Relaxed structures: F-43m AlP(100) on C2221 BaNb2O6(021)

6 cells of AlP(100) on 1 of BaNb2O6(021), with [011] along [100]; the film is strained by +3.3% and +0.3% in the plane and −1.7% along its normal. The learned potential PET-MAD placed the film on the substrate, for up to three pairs of terminations. DFT then relaxed up to 6 Å on each side of the interface, with the rest of the substrate held and the rest of the film rigid, and the same atoms of each slab alone.

The interface (42 Al, 16 Ba, 32 Nb, 96 O and 42 P atoms), relaxed in r2SCAN+rVV10:
228
Lattice="7.7481 0 0 -3.8741 11.9725 0 0 0 53.76" pbc="T T F"
O 5.537 0.828 7.061
O -2.101 6.919 7.273
O 2.097 7.098 7.368
Ba 3.909 8.933 7.505
Ba 3.977 2.82 8.005
O -3.701 11.83 8.25
Nb 6.024 0.117 8.609
O 1.816 10.146 8.664
O -1.725 10.056 8.804
O 3.718 0.358 8.875
Nb -1.945 6.274 8.914
O -0.006 6.034 9.012
Nb 1.875 6.394 8.985
Nb 1.922 0.054 9.189
O 5.492 4.417 9.275
O 3.922 6.634 9.336
O 2.305 4.535 9.379
O 1.598 1.937 9.486
O 6.097 1.84 9.561
O 3.921 9.239 10.236
O -1.617 7.484 10.519
O 1.68 7.598 10.482
Nb -1.954 9.358 10.59
Nb 1.857 9.671 10.603
O 3.867 2.821 10.835
O 2.165 11.517 10.827
Nb 6.012 3.237 10.853
Nb 2.042 3.261 10.871
O 0.015 3.798 10.915
O 0.011 9.773 11.003
O -2.111 11.516 10.953
Ba 3.848 6.767 12.03
O 1.715 2.061 12.413
O 6.068 2.053 12.422
O 2.195 4.577 12.429
O 5.56 4.559 12.39
Ba 3.932 0.357 12.493
Ba 0.003 6.324 12.49
O -2.389 9.375 12.475
O 2.424 9.407 12.482
Ba 0 0.072 12.997
O -0.004 8.934 13.875
O 3.878 2.875 13.998
Nb 2.086 3.34 14
Nb 5.936 3.406 13.975
O -0.008 3.86 14.005
O -2.19 7.15 14.01
O 2.186 7.163 13.984
Nb 1.788 9.159 14.282
Nb -2.062 9.168 14.352
O -1.646 11.094 14.59
O 1.646 11.099 14.593
O 3.882 9.411 14.737
O 1.457 1.831 15.073
O 6.247 1.831 15.073
O 0.008 6.224 15.41
O 2.228 4.54 15.557
O 5.52 4.535 15.554
Nb 1.812 6.466 15.795
Nb -2.085 6.476 15.865
Nb 2.085 0.322 16.146
O 3.879 0.787 16.149
O 1.685 8.485 16.137
O 3.866 11.775 16.142
Nb 5.936 0.256 16.172
O -1.688 8.472 16.163
O 3.87 6.7 16.272
Ba 0 3.59 17.149
O -1.685 10.987 17.624
O 1.688 10.97 17.648
Ba 3.874 3.241 17.736
O -1.457 6.254 17.703
O 1.501 6.254 17.703
Ba 3.874 9.266 17.67
O 1.688 1.537 17.758
O 6.064 1.52 17.782
Ba 0 8.918 18.257
O 3.87 5.807 19.134
Nb 2.062 0.279 19.234
O 6.06 4.036 19.243
Nb 5.96 0.213 19.259
O 3.866 0.733 19.264
O 1.685 4.023 19.27
O 3.878 11.72 19.257
Nb 5.663 6.032 19.541
Nb 1.812 6.041 19.611
O 2.228 7.968 19.849
O -2.228 7.973 19.852
O 0.008 6.284 19.996
O -1.502 10.677 20.333
O 1.457 10.677 20.333
O 3.882 3.097 20.669
O 1.646 1.408 20.813
O 6.102 1.413 20.816
Nb 1.788 3.349 21.124
Nb 5.686 3.339 21.054
O 2.186 5.345 21.422
O 5.558 5.358 21.396
O -0.008 8.648 21.401
Nb -1.812 9.101 21.431
Nb 2.085 9.168 21.406
O 3.878 9.633 21.408
O -0.004 3.573 21.531
Ba 3.874 0.463 22.409
Ba -0.001 0.104 22.882
O 2.421 3.069 22.935
O 5.342 3.149 22.934
Ba -0.006 6.215 22.896
O 2.188 7.939 22.941
O -2.174 7.885 22.976
O -1.693 10.408 23.008
O 1.709 10.464 22.997
Ba 3.89 5.811 23.404
O -0.045 2.796 24.354
O 2.139 0.937 24.493
O 0.027 8.729 24.514
O 3.869 9.66 24.543
O 5.607 0.954 24.6
Nb -1.778 9.144 24.574
Nb 2.025 9.324 24.573
Nb 5.625 2.832 24.837
Nb 1.735 3.018 24.759
O 1.699 5.014 24.888
O 6.029 4.933 25.007
O 3.832 3.235 25.185
O -2.309 7.805 25.9
O 2.348 7.863 25.946
O -1.696 10.498 25.968
O 1.719 10.592 25.967
Nb 2.07 0.427 26.296
O -0.018 6.592 26.354
O 1.639 2.37 26.548
Nb 1.741 6.112 26.468
Nb 5.804 5.958 26.551
O 0.106 0.087 26.658
Nb 5.971 0.423 26.733
O 6.001 2.359 26.707
O 3.894 5.753 26.651
O 3.73 0.653 27.048
Ba 3.899 9.336 27.616
O 1.496 5.003 27.945
Ba 3.689 3.462 27.997
O -1.381 4.937 28.004
O 5.862 0.101 28.518
Al 0.096 4.694 29.113
Al 4.663 0.26 29.814
P 0.384 2.538 30.132
P 4.175 6.446 30.257
P 0.267 6.671 30.311
P 0.325 10.133 30.434
P 4.223 10.552 30.499
P 4.304 2.337 30.643
Al 4.218 8.439 31.35
Al -1.584 6.319 31.65
Al 2.177 6.316 31.61
Al 2.19 2.481 31.693
Al 6.368 2.482 31.725
Al 2.228 10.507 31.818
Al -1.538 10.561 31.794
P 2.267 0.53 33.13
P 6.205 0.507 33.137
P 2.279 4.445 33.082
P 6.168 4.442 33.105
P -1.658 8.422 33.064
P 2.308 8.395 33.059
Al 4.231 0.503 34.448
Al 4.215 4.442 34.442
Al 0.361 0.458 34.494
Al 0.354 4.452 34.454
Al 0.329 8.433 34.471
Al 4.205 8.439 34.529
P 0.342 2.458 35.796
P 4.215 2.458 35.796
P 0.341 6.449 35.796
P 4.215 6.449 35.796
P 0.341 10.44 35.796
P 4.215 10.44 35.796
Al 2.279 2.459 37.16
Al 6.153 2.459 37.16
Al -1.596 6.45 37.16
Al 2.279 6.45 37.16
Al -1.596 10.441 37.16
Al 2.279 10.441 37.16
P 2.278 0.463 38.48
P 6.153 0.463 38.48
P 2.278 4.454 38.48
P 6.153 4.454 38.48
P -1.596 8.445 38.48
P 2.279 8.445 38.48
Al 0.342 0.464 39.845
Al 4.216 0.464 39.845
Al 0.341 4.455 39.845
Al 4.216 4.455 39.845
Al 0.341 8.445 39.845
Al 4.216 8.445 39.845
P 0.342 2.458 41.165
P 4.215 2.458 41.165
P 0.341 6.449 41.165
P 4.215 6.449 41.165
P 0.341 10.44 41.165
P 4.215 10.44 41.165
Al 2.277 2.465 42.516
Al 6.152 2.463 42.536
Al -1.597 6.456 42.516
Al 2.278 6.454 42.536
Al -1.596 10.445 42.536
Al 2.277 10.447 42.516
P 2.278 0.484 43.843
P 6.15 0.452 43.845
P 2.276 4.443 43.845
P 6.152 4.475 43.843
P -1.598 8.434 43.845
P 2.278 8.466 43.843
Al 0.342 0.473 45.231
Al 4.213 0.474 45.233
Al 0.339 4.465 45.233
Al 4.216 4.463 45.231
Al 0.342 8.454 45.231
Al 4.213 8.456 45.233
P 0.096 2.469 46.593
Al 2.279 2.466 46.589
P 4.459 2.468 46.598
Al -1.595 6.456 46.589
P 0.585 6.459 46.598
P 3.97 6.46 46.593
Al 2.279 10.447 46.589
P -3.289 10.45 46.598
P 0.096 10.45 46.593

The strained slab of F-43m AlP(100) alone (42 Al and 42 P atoms), relaxed in r2SCAN+rVV10:
84
Lattice="7.7481 0 0 -3.8741 11.9725 0 0 0 30.24" pbc="T T F"
Al 4.178 0.454 7.025
P 0.304 2.207 6.985
P 4.177 2.656 6.985
Al 0.304 4.408 6.99
P 4.177 6.244 6.989
P 0.303 6.608 6.984
P 0.304 10.226 6.984
P 4.178 10.582 6.991
Al 4.178 8.413 7.427
Al 2.242 2.435 8.402
Al 6.114 2.435 8.401
Al -1.639 6.368 8.387
Al 2.245 6.369 8.387
Al -1.637 10.455 8.387
Al 2.244 10.455 8.387
P -1.656 8.411 9.711
P 2.262 8.411 9.712
P 2.253 0.448 9.759
P 6.102 0.448 9.759
P 2.227 4.413 9.766
P 6.127 4.413 9.766
Al 0.303 0.437 11.107
Al 4.177 0.439 11.126
Al 0.303 4.419 11.129
Al 4.177 4.421 11.11
Al 0.303 8.414 11.091
Al 4.177 8.413 11.121
P 0.302 2.428 12.433
P 4.176 2.428 12.433
P 0.302 6.419 12.433
P 4.176 6.419 12.433
P 0.302 10.41 12.433
P 4.176 10.41 12.433
Al 2.239 2.429 13.797
Al 6.113 2.429 13.797
Al -1.635 6.42 13.797
Al 2.239 6.42 13.797
Al -1.635 10.411 13.797
Al 2.239 10.411 13.797
P 2.239 0.433 15.117
P 6.113 0.433 15.117
P 2.239 4.424 15.117
P 6.113 4.424 15.117
P -1.635 8.415 15.117
P 2.239 8.415 15.117
Al 0.302 0.434 16.482
Al 4.176 0.434 16.482
Al 0.302 4.425 16.482
Al 4.176 4.425 16.482
Al 0.302 8.415 16.482
Al 4.176 8.415 16.482
P 0.302 2.428 17.802
P 4.176 2.428 17.802
P 0.302 6.419 17.802
P 4.176 6.419 17.802
P 0.302 10.41 17.802
P 4.176 10.41 17.802
Al 2.238 2.435 19.153
Al 6.113 2.433 19.173
Al -1.636 6.426 19.153
Al 2.239 6.424 19.173
Al -1.635 10.415 19.173
Al 2.238 10.417 19.153
P 6.111 0.422 20.482
P 2.238 0.454 20.48
P 2.237 4.413 20.482
P 6.112 4.445 20.48
P -1.637 8.404 20.482
P 2.238 8.436 20.48
Al 0.303 0.443 21.868
Al 4.174 0.444 21.87
Al 0.3 4.435 21.87
Al 4.177 4.433 21.868
Al 0.303 8.424 21.868
Al 4.174 8.426 21.87
P 0.057 2.439 23.23
Al 2.239 2.436 23.226
P 4.42 2.438 23.235
Al -1.635 6.426 23.226
P 0.546 6.429 23.235
P 3.931 6.43 23.23
P -3.328 10.42 23.235
P 0.057 10.42 23.23
Al 2.239 10.417 23.226

The interface (42 Al, 16 Ba, 32 Nb, 96 O and 42 P atoms), relaxed in r2SCAN+rVV10:
228
Lattice="7.7481 0 0 -3.8741 11.9725 0 0 0 56" pbc="T T F"
O 5.537 0.828 7.535
O -2.101 6.919 7.747
O 2.097 7.098 7.842
Ba 3.909 8.933 7.978
Ba 3.977 2.82 8.478
O -3.701 11.83 8.724
Nb 6.024 0.117 9.082
O 1.816 10.146 9.138
O 3.718 0.358 9.348
O -1.725 10.056 9.277
Nb -1.945 6.274 9.388
O -0.006 6.034 9.485
Nb 1.875 6.394 9.459
Nb 1.922 0.054 9.663
O 5.492 4.417 9.749
O 3.922 6.634 9.81
O 2.305 4.535 9.852
O 6.097 1.84 10.035
O 1.598 1.937 9.96
O 3.921 9.239 10.709
O -1.617 7.484 10.992
O 1.68 7.598 10.956
Nb -1.954 9.358 11.064
Nb 1.857 9.671 11.077
O 3.867 2.821 11.309
Nb 6.012 3.237 11.327
Nb 2.042 3.261 11.345
O 2.165 11.517 11.301
O 0.015 3.798 11.389
O -2.111 11.516 11.426
O 0.011 9.773 11.477
Ba 3.848 6.767 12.504
O 1.715 2.061 12.887
O 6.068 2.053 12.895
O 2.195 4.577 12.903
O 5.56 4.559 12.864
O -2.389 9.375 12.949
Ba 3.932 0.357 12.967
Ba 0.003 6.324 12.963
O 2.424 9.407 12.956
Ba 0 0.072 13.471
O -0.004 8.934 14.348
Nb 5.936 3.406 14.449
O 3.878 2.875 14.472
Nb 2.086 3.34 14.474
O -0.008 3.86 14.478
O -2.19 7.15 14.484
O 2.186 7.163 14.458
Nb -2.062 9.168 14.826
Nb 1.788 9.159 14.755
O -1.646 11.094 15.064
O 1.646 11.099 15.067
O 3.882 9.411 15.21
O 1.457 1.831 15.547
O 6.247 1.831 15.547
O 0.008 6.224 15.884
O 2.228 4.54 16.03
O 5.52 4.535 16.027
Nb -2.085 6.476 16.339
Nb 1.812 6.466 16.268
Nb 2.085 0.322 16.62
Nb 5.936 0.256 16.645
O 3.879 0.787 16.623
O -1.688 8.472 16.636
O 1.685 8.485 16.61
O 3.866 11.775 16.616
O 3.87 6.7 16.746
Ba 0 3.59 17.623
Ba 3.874 9.266 18.144
O -1.685 10.987 18.098
O 1.688 10.97 18.122
O 1.688 1.537 18.232
Ba 3.874 3.241 18.209
O -1.457 6.254 18.177
O 1.501 6.254 18.177
O 6.064 1.52 18.255
Ba 0 8.918 18.73
O 3.87 5.807 19.608
Nb 5.96 0.213 19.733
Nb 2.062 0.279 19.708
O 3.866 0.733 19.738
O 1.685 4.023 19.743
O 6.06 4.036 19.717
O 3.878 11.72 19.731
Nb 5.663 6.032 20.015
Nb 1.812 6.041 20.085
O -2.228 7.973 20.326
O 2.228 7.968 20.323
O 0.008 6.284 20.47
O -1.502 10.677 20.806
O 1.457 10.677 20.806
O 3.882 3.097 21.143
O 1.646 1.408 21.287
O 6.102 1.413 21.29
Nb 5.686 3.339 21.527
Nb 1.788 3.349 21.598
O 2.186 5.345 21.895
O 5.558 5.358 21.869
O -0.008 8.648 21.875
Nb -1.812 9.101 21.904
Nb 2.085 9.168 21.879
O 3.878 9.633 21.882
O -0.004 3.573 22.005
Ba 3.874 0.463 22.882
Ba -0.008 0.08 23.374
O 2.398 3.233 23.447
O 5.342 3.164 23.413
Ba 0.012 6.153 23.367
O -2.173 7.854 23.424
O 2.21 7.874 23.369
O -1.655 10.386 23.478
O 1.703 10.387 23.482
Ba 3.84 5.77 23.969
O 2.023 1.002 24.918
O -0.046 2.933 24.855
O 5.69 0.935 24.98
O 0.044 8.572 24.96
Nb -1.721 9.106 24.97
Nb 2.068 9.136 25.025
O 3.916 9.518 25.014
Nb 5.71 2.79 25.294
Nb 1.757 3.157 25.295
O 6.073 5.002 25.501
O 3.905 3.242 25.691
O 1.716 4.992 25.738
O 2.3 7.666 26.256
O -1.624 10.512 26.258
O -2.245 7.733 26.415
O 1.782 10.472 26.433
Nb 1.937 0.433 26.728
O 0.055 0.069 26.986
O 3.888 0.632 27.035
Nb -1.756 5.99 27.043
O 1.67 2.381 27.059
Nb 5.754 0.307 27.158
O 6.047 2.248 27.152
O 3.861 5.753 27.323
O 0.021 6.329 27.401
Nb 2.06 6.162 27.541
Ba 4.168 9.563 27.842
Ba 3.741 3.057 28.417
O 5.844 4.828 28.602
O 5.643 0.016 29.063
O 1.843 4.846 29.065
P 2.087 8.033 29.29
P -1.55 11.901 29.296
P -1.191 3.684 29.582
Al 0.53 11.89 30.335
Al 0.772 4.473 30.402
Al 0.922 0.204 31.01
Al 3.568 8.018 31.111
Al 1.002 8.075 31.286
Al 5.272 3.99 31.479
P 4.418 1.889 31.99
P 0.576 2.297 31.961
P 4.346 10.103 32.019
P 0.491 10.206 32.047
P 4.409 6.053 32.104
P 0.502 6.008 32.175
Al 6.391 2.027 33.406
Al 2.492 2.089 33.409
Al 2.431 10.045 33.4
Al -1.447 10.114 33.393
Al -1.433 6.101 33.507
Al 2.471 6.096 33.467
P 2.448 0.104 34.75
P 6.322 4.054 34.74
P 6.355 0.079 34.758
P 2.478 4.064 34.762
P -1.405 8.122 34.751
P 2.466 8.087 34.779
Al 0.529 0.096 36.127
Al 4.403 0.096 36.127
Al 0.529 4.087 36.127
Al 4.403 4.087 36.127
Al 0.529 8.078 36.127
Al 4.403 8.078 36.127
P 0.529 2.091 37.447
P 4.403 2.091 37.447
P 0.529 6.082 37.447
P 4.403 6.082 37.447
P 0.529 10.073 37.447
P 4.403 10.073 37.447
Al 2.466 2.092 38.812
Al 6.34 2.092 38.812
Al -1.408 6.083 38.812
Al 2.466 6.083 38.812
Al -1.408 10.073 38.812
Al 2.466 10.073 38.812
P 2.466 0.096 40.132
P 6.34 0.096 40.132
P 2.466 4.086 40.132
P 6.34 4.086 40.132
P -1.408 8.077 40.132
P 2.466 8.077 40.132
Al 0.529 0.096 41.496
Al 4.403 0.096 41.496
Al 0.529 4.087 41.496
Al 4.403 4.087 41.496
Al 0.529 8.078 41.496
Al 4.403 8.078 41.496
P 0.524 2.093 42.833
P 4.401 2.092 42.787
P 0.527 6.083 42.787
P 4.398 6.083 42.833
P 0.524 10.074 42.833
P 4.401 10.074 42.787
Al 2.499 2.098 44.163
Al 6.301 2.098 44.17
Al -1.375 6.089 44.163
Al 2.427 6.089 44.17
Al -1.447 10.08 44.17
Al 2.499 10.08 44.163
P 2.46 0.106 45.505
P 6.338 0.099 45.501
P 2.464 4.09 45.501
P 6.334 4.097 45.505
P -1.41 8.081 45.501
P 2.46 8.088 45.505
Al 0.524 0.643 46.758
Al 0.527 3.566 46.752
Al 4.398 4.634 46.758
Al 4.401 7.557 46.752
Al 0.524 8.625 46.758
Al 0.527 11.548 46.752
P 0.491 2.106 48.429
P 4.365 6.097 48.429
P 0.491 10.088 48.429

The strained slab of F-43m AlP(100) alone (42 Al and 42 P atoms), relaxed in r2SCAN+rVV10:
84
Lattice="7.7481 0 0 -3.8741 11.9725 0 0 0 33.6" pbc="T T F"
P 2.504 0.105 7.164
P 6.378 4.095 7.163
P 2.504 8.086 7.163
Al 1.061 0.121 8.829
Al 3.946 0.121 8.829
Al 0.072 4.111 8.829
Al 4.935 4.111 8.828
Al 1.061 8.102 8.829
Al 3.946 8.102 8.829
P 0.568 2.116 10.059
P 4.439 2.117 10.059
P 0.565 6.107 10.059
P 4.442 6.107 10.059
P 0.568 10.098 10.059
P 4.439 10.098 10.059
Al 2.504 2.135 11.446
Al 6.378 2.095 11.443
Al -1.371 6.126 11.445
Al 2.504 6.086 11.443
Al -1.37 10.077 11.443
Al 2.503 10.117 11.445
P 2.504 0.119 12.755
P 6.378 0.12 12.771
P 2.504 4.111 12.771
P 6.378 4.11 12.754
P -1.37 8.102 12.771
P 2.504 8.101 12.755
Al 0.567 0.12 14.129
Al 4.441 0.12 14.129
Al 0.567 4.111 14.129
Al 4.441 4.111 14.129
Al 0.567 8.102 14.129
Al 4.441 8.102 14.129
P 0.567 2.115 15.449
P 4.441 2.115 15.449
P 0.567 6.106 15.449
P 4.441 6.106 15.449
P 0.567 10.097 15.449
P 4.441 10.097 15.449
Al 2.504 2.116 16.814
Al 6.378 2.116 16.814
Al -1.37 6.107 16.814
Al 2.504 6.107 16.814
Al -1.37 10.097 16.814
Al 2.504 10.097 16.814
P 2.504 0.119 18.134
P 6.378 0.119 18.134
P 2.504 4.11 18.134
P 6.378 4.11 18.134
P -1.37 8.101 18.134
P 2.504 8.101 18.134
Al 0.567 0.12 19.498
Al 4.441 0.12 19.498
Al 0.567 4.111 19.498
Al 4.441 4.111 19.498
Al 0.567 8.102 19.498
Al 4.441 8.102 19.498
P 0.562 2.116 20.835
P 4.439 2.116 20.789
P 0.566 6.107 20.789
P 4.436 6.107 20.835
P 0.562 10.098 20.835
P 4.439 10.098 20.789
Al 2.537 2.122 22.165
Al 6.339 2.122 22.172
Al -1.337 6.113 22.165
Al 2.465 6.113 22.172
Al -1.409 10.104 22.172
Al 2.537 10.104 22.165
P 2.498 0.13 23.507
P 6.377 0.123 23.503
P 2.502 4.114 23.503
P 6.372 4.121 23.507
P -1.372 8.105 23.503
P 2.499 8.112 23.507
Al 0.562 0.667 24.76
Al 0.565 3.59 24.755
Al 4.436 4.658 24.76
Al 4.439 7.581 24.755
Al 0.562 8.649 24.76
Al 0.565 11.572 24.755
P 0.529 2.13 26.431
P 4.403 6.121 26.431
P 0.529 10.111 26.431
